Relaxed structures: P42/mnm MgF2(101) on R-3 ZnPtF6(11-20)

3 cells of MgF2(101) on 2 of ZnPtF6(11-20), with [11-1] along [2-201]; the film is strained by +2.6% and +0.0% in the plane and −0.9% along its normal. The learned potential PET-MAD placed the film on the substrate, for up to three pairs of terminations. DFT then relaxed up to 6 Å on each side of the interface, with the rest of the substrate held and the rest of the film rigid, and the same atoms of each slab alone.

The interface (192 F, 48 Mg, 16 Pt and 16 Zn atoms), relaxed in r2SCAN+rVV10:
272
Lattice="0.9547 7.2075 0 -10.7705 0 0 0 0 53.76" pbc="T T F"
F -8.087 6.712 6.774
F -2.702 6.712 6.774
F -5.518 6.691 7.482
F -0.133 6.691 7.482
F -7.882 1.881 7.663
F -2.497 1.881 7.663
Pt -8.081 0.015 8.312
Pt -2.695 0.015 8.312
Zn -7.508 3.474 8.672
Zn -2.123 3.474 8.672
F -7.344 5.367 8.948
F -1.959 5.367 8.948
F -9.755 0.587 9.218
F -4.369 0.587 9.218
F -5.696 3.049 9.202
F -0.31 3.049 9.202
F -7.087 0.585 9.945
F -1.702 0.585 9.945
F -9.955 5.337 10.082
F -4.57 5.337 10.082
F -8.563 2.986 10.206
F -3.178 2.986 10.206
Zn -5.389 0.02 10.819
Zn -0.004 0.02 10.819
Pt -10.271 3.603 10.907
Pt -4.886 3.603 10.907
F -6.604 4.184 11.6
F -1.219 4.184 11.6
F -5.191 1.85 11.685
F 0.195 1.85 11.685
F -8.104 6.625 11.719
F -2.719 6.625 11.719
F -7.845 1.773 12.521
F -2.459 1.773 12.521
F -9.381 4.18 12.521
F -3.995 4.18 12.521
F -5.45 6.637 12.47
F -0.065 6.637 12.47
Pt -8.078 0 13.301
Pt -2.693 0 13.301
Zn -7.601 3.604 13.301
Zn -2.215 3.604 13.301
F -9.764 0.577 14.099
F -4.379 0.577 14.099
F -7.368 5.439 14.092
F -1.983 5.439 14.092
F -5.877 3.013 14.154
F -0.491 3.013 14.154
F -7.109 0.591 14.89
F -1.724 0.591 14.89
F -8.607 3.027 14.946
F -3.221 3.027 14.946
F -10.048 5.372 14.952
F -4.663 5.372 14.952
Zn -5.385 0 15.743
Zn 0 0 15.743
Pt -4.908 3.604 15.743
Pt 0.477 3.604 15.743
F -5.153 1.836 16.535
F 0.232 1.836 16.535
F -6.594 4.18 16.541
F -1.209 4.18 16.541
F -8.092 6.616 16.597
F -2.707 6.616 16.597
F -9.325 4.195 17.332
F -3.939 4.195 17.332
F -7.833 1.768 17.394
F -2.447 1.768 17.394
F -5.437 6.631 17.388
F -0.051 6.631 17.388
Pt -8.078 0 18.186
Pt -2.693 0 18.186
Zn -7.601 3.604 18.186
Zn -2.215 3.604 18.186
F -9.764 0.577 18.983
F -4.379 0.577 18.983
F -5.877 3.013 19.039
F -0.491 3.013 19.039
F -7.368 5.439 18.977
F -1.983 5.439 18.977
F -7.109 0.591 19.775
F -1.724 0.591 19.775
F -8.607 3.027 19.83
F -3.221 3.027 19.83
F -10.048 5.372 19.837
F -4.663 5.372 19.837
Zn -5.385 0 20.628
Zn 0 0 20.628
Pt -4.908 3.604 20.628
Pt 0.477 3.604 20.628
F -5.123 1.835 21.416
F 0.235 1.846 21.406
F -1.2 4.182 21.409
F -6.592 4.136 21.453
F -2.691 6.619 21.464
F -8.045 6.903 21.514
F -9.292 4.151 22.193
F -3.89 4.208 22.158
F -2.455 1.689 22.274
F -5.523 6.582 22.308
F -0.044 6.673 22.284
F -7.497 1.737 22.636
Zn -2.192 3.527 23.028
Pt -1.755 7.143 23.076
Zn -7.538 3.634 23.166
Pt -7.149 7.177 23.209
F -0.445 2.913 23.782
F -1.98 5.361 23.784
F -7.842 5.492 23.797
F -4.42 0.346 23.916
F -5.762 4.243 24.039
F -9.727 0.59 24.097
F -3.436 2.785 24.39
F -1.837 0.497 24.749
F 0.508 5.454 24.711
F -8.554 3.143 24.79
F -7.234 0.016 24.966
Pt 0.382 3.639 25.394
F -5.783 1.963 25.462
F -3.854 5.336 25.543
Zn -5.36 0.013 25.648
Pt -4.757 3.593 25.559
Zn 0.835 7.199 25.614
F -1.353 4.114 25.987
F -10.377 1.874 26.255
F -6.006 4.472 26.741
F -3.814 2.641 26.96
F -9.65 4.337 27.001
F -5.237 0.136 27.603
F 0.793 7.06 27.557
F -7.062 2.328 28.047
F -1.285 2.519 28.115
F -3.079 4.915 28.068
F -7.922 5.375 28.297
Mg -10.449 1.764 28.633
Mg -3.002 3.111 28.68
Mg -6.531 4.127 28.655
Mg -9.796 5.368 28.702
Mg -6.952 0.59 28.752
Mg -2.704 6.575 28.791
F -8.842 0.773 29.327
F -3.101 1.111 29.399
F -4.855 3.281 29.433
F -9.786 3.46 29.442
F -0.899 5.732 29.37
F -5.719 5.933 29.393
F -0.366 1.135 30.381
F -6.086 0.953 30.454
F -2.228 3.375 30.496
F -7.179 3.635 30.494
F -9.187 5.759 30.546
F -3.25 6.046 30.565
Mg -9.518 0.294 31.196
Mg -2.161 1.503 31.165
Mg -5.554 2.726 31.195
Mg -8.993 3.896 31.211
Mg -1.609 5.112 31.196
Mg -5.095 6.296 31.229
F -8.934 2.033 31.942
F -6.92 6.607 31.928
F -3.949 1.801 31.966
F -0.032 4.181 31.969
F -5.021 4.458 31.979
F -1.09 6.863 31.953
F -1.308 1.907 32.94
F -6.307 2.151 32.955
F -8.18 4.307 32.976
F -2.383 4.575 32.97
F -4.296 6.721 32.99
F -9.251 6.973 32.984
Mg -1.249 0.058 33.725
Mg -4.681 1.26 33.726
Mg -8.111 2.461 33.725
Mg -0.772 3.662 33.726
Mg -4.203 4.864 33.725
Mg -7.635 6.065 33.726
F -3.049 0.375 34.483
F -8.059 0.608 34.483
F -9.911 2.777 34.483
F -4.151 3.011 34.483
F -6.003 5.18 34.483
F -0.242 5.413 34.483
F -0.408 0.454 35.472
F -5.416 0.688 35.471
F -7.27 2.857 35.472
F -1.508 3.091 35.471
F -3.362 5.259 35.472
F -8.37 5.493 35.471
Mg -7.215 1.003 36.229
Mg 0.124 2.204 36.23
Mg -3.307 3.406 36.229
Mg -6.739 4.607 36.23
Mg 0.601 5.808 36.229
Mg -2.83 7.009 36.23
F -9.015 1.32 36.987
F -3.255 1.553 36.987
F -5.107 3.722 36.987
F -10.117 3.956 36.987
F -1.198 6.125 36.987
F -6.208 6.358 36.987
F -6.374 1.399 37.977
F -0.611 1.633 37.975
F -2.466 3.801 37.977
F -7.473 4.035 37.975
F -9.328 6.204 37.977
F -3.565 6.438 37.975
Mg -9.751 0.747 38.734
Mg -2.411 1.948 38.733
Mg -5.842 3.149 38.734
Mg -9.273 4.351 38.733
Mg -1.934 5.552 38.734
Mg -5.365 6.753 38.733
F -2.359 0.095 39.491
F -4.211 2.264 39.491
F -9.221 2.498 39.491
F -0.302 4.667 39.491
F -5.312 4.9 39.491
F -7.164 7.069 39.491
F -10.486 0.175 40.479
F -1.57 2.344 40.48
F -6.577 2.578 40.479
F -8.432 4.746 40.48
F -2.669 4.98 40.479
F -4.523 7.149 40.48
Mg -1.515 0.49 41.237
Mg -4.946 1.691 41.238
Mg -8.377 2.893 41.237
Mg -1.038 4.094 41.238
Mg -4.468 5.295 41.237
Mg -7.9 6.497 41.238
F -3.315 0.807 41.995
F -8.325 1.04 41.995
F -10.177 3.209 41.995
F -4.416 3.443 41.995
F -6.268 5.612 41.995
F -0.508 5.845 41.995
F -0.689 0.902 42.996
F -5.689 1.139 42.995
F -7.552 3.304 42.996
F -1.78 3.542 42.995
F -3.643 5.707 42.996
F -8.642 5.944 42.995
Mg -4.08 0.24 43.755
Mg -7.475 1.464 43.755
Mg -0.171 2.643 43.755
Mg -3.566 3.867 43.755
Mg -7.033 5.045 43.755
Mg 0.342 6.269 43.755
F -9.294 1.773 44.458
F -3.53 2.003 44.456
F -5.385 4.176 44.458
F 0.379 4.405 44.456
F -1.477 6.578 44.458
F -6.483 6.808 44.456
F -6.653 1.846 45.572
F -0.882 2.084 45.574
F -2.745 4.249 45.572
F -7.744 4.486 45.574
F -9.607 6.651 45.572
F -3.836 6.889 45.574
Mg -9.883 1.231 46.234
Mg -2.783 2.287 46.234
Mg -5.975 3.634 46.234
Mg -9.645 4.689 46.234
Mg -2.067 6.036 46.234
Mg -5.737 7.092 46.234
F -8.387 0.353 47.012
F -2.678 0.554 47.01
F -4.479 2.756 47.012
F -9.54 2.956 47.01
F -0.571 5.158 47.012
F -5.631 5.359 47.01

The strained slab of P42/mnm MgF2(101) alone (96 F and 48 Mg atoms), relaxed in r2SCAN+rVV10:
144
Lattice="0.9547 7.2075 0 -10.7705 0 0 0 0 33.6" pbc="T T F"
F -5.153 0.201 7.274
F -6.965 2.397 7.274
F -1.244 2.603 7.274
F -3.056 4.799 7.274
F -8.106 5.006 7.274
F 0.852 7.202 7.274
Mg -6.851 0.661 8.037
Mg -10.518 1.717 8.037
Mg -2.942 3.063 8.037
Mg -6.61 4.119 8.037
Mg -9.805 5.466 8.037
Mg -2.701 6.522 8.037
F -8.748 0.858 8.704
F -2.977 1.097 8.704
F -4.84 3.26 8.704
F -9.839 3.499 8.704
F -0.932 5.663 8.704
F -5.931 5.902 8.704
F -6.108 0.943 9.818
F -0.335 1.181 9.817
F -2.2 3.345 9.818
F -7.197 3.584 9.817
F -9.062 5.748 9.818
F -3.289 5.986 9.817
Mg -9.457 0.302 10.517
Mg -2.159 1.478 10.517
Mg -5.549 2.704 10.517
Mg -9.021 3.88 10.517
Mg -1.641 5.107 10.517
Mg -5.113 6.283 10.517
F -3.947 1.796 11.279
F -8.933 2.041 11.278
F -0.039 4.199 11.279
F -5.025 4.444 11.278
F -6.901 6.601 11.279
F -1.116 6.846 11.278
F -1.328 1.902 12.284
F -6.303 2.153 12.283
F -8.19 4.305 12.284
F -2.395 4.556 12.283
F -4.282 6.707 12.284
F -9.257 6.958 12.283
Mg -1.254 0.052 13.044
Mg -4.686 1.253 13.044
Mg -8.116 2.454 13.044
Mg -0.777 3.656 13.044
Mg -4.208 4.857 13.044
Mg -7.639 6.058 13.044
F -3.054 0.368 13.802
F -8.064 0.602 13.801
F -9.916 2.771 13.802
F -4.156 3.004 13.801
F -6.008 5.173 13.802
F -0.247 5.407 13.801
F -0.413 0.448 14.791
F -5.421 0.682 14.79
F -7.275 2.85 14.791
F -1.512 3.084 14.79
F -3.367 5.253 14.791
F -8.374 5.487 14.79
Mg -7.22 0.997 15.548
Mg 0.119 2.198 15.548
Mg -3.312 3.399 15.548
Mg -6.743 4.601 15.548
Mg 0.597 5.802 15.548
Mg -2.835 7.003 15.548
F -9.02 1.313 16.306
F -3.26 1.547 16.305
F -5.112 3.716 16.306
F -10.122 3.949 16.305
F -1.203 6.118 16.306
F -6.213 6.352 16.305
F -6.379 1.392 17.295
F -0.616 1.627 17.294
F -2.471 3.795 17.295
F -7.478 4.029 17.294
F -9.333 6.197 17.295
F -3.57 6.431 17.294
Mg -9.756 0.74 18.052
Mg -2.416 1.941 18.052
Mg -5.847 3.143 18.052
Mg -9.278 4.344 18.052
Mg -1.939 5.545 18.052
Mg -5.37 6.746 18.052
F -2.364 0.089 18.809
F -4.216 2.258 18.81
F -9.226 2.491 18.809
F -0.307 4.66 18.81
F -5.317 4.894 18.809
F -7.169 7.063 18.81
F -10.491 0.169 19.798
F -1.575 2.337 19.799
F -6.582 2.571 19.798
F -8.437 4.74 19.799
F -2.674 4.974 19.798
F -4.528 7.142 19.799
Mg -1.52 0.484 20.556
Mg -4.951 1.685 20.556
Mg -8.382 2.886 20.556
Mg -1.043 4.088 20.556
Mg -4.473 5.289 20.556
Mg -7.905 6.49 20.556
F -3.32 0.8 21.314
F -8.329 1.034 21.313
F -10.182 3.203 21.314
F -4.421 3.436 21.313
F -6.273 5.605 21.314
F -0.513 5.839 21.313
F -0.694 0.895 22.315
F -5.693 1.133 22.314
F -7.556 3.298 22.315
F -1.785 3.535 22.314
F -3.648 5.7 22.315
F -8.647 5.938 22.314
Mg -4.085 0.234 23.073
Mg -7.48 1.458 23.074
Mg -0.176 2.636 23.073
Mg -3.571 3.86 23.074
Mg -7.038 5.039 23.073
Mg 0.337 6.263 23.074
F -9.299 1.767 23.776
F -3.535 1.996 23.775
F -5.39 4.169 23.776
F 0.374 4.399 23.775
F -1.482 6.572 23.776
F -6.488 6.801 23.775
F -6.658 1.84 24.891
F -0.887 2.077 24.892
F -2.75 4.242 24.891
F -7.749 4.48 24.892
F -9.611 6.645 24.891
F -3.841 6.882 24.892
Mg -9.888 1.225 25.553
Mg -2.788 2.28 25.553
Mg -5.98 3.627 25.553
Mg -9.65 4.683 25.553
Mg -2.072 6.03 25.553
Mg -5.742 7.085 25.553
F -8.392 0.347 26.331
F -2.683 0.547 26.329
F -4.484 2.749 26.331
F -9.545 2.95 26.329
F -0.576 5.152 26.331
F -5.636 5.352 26.329
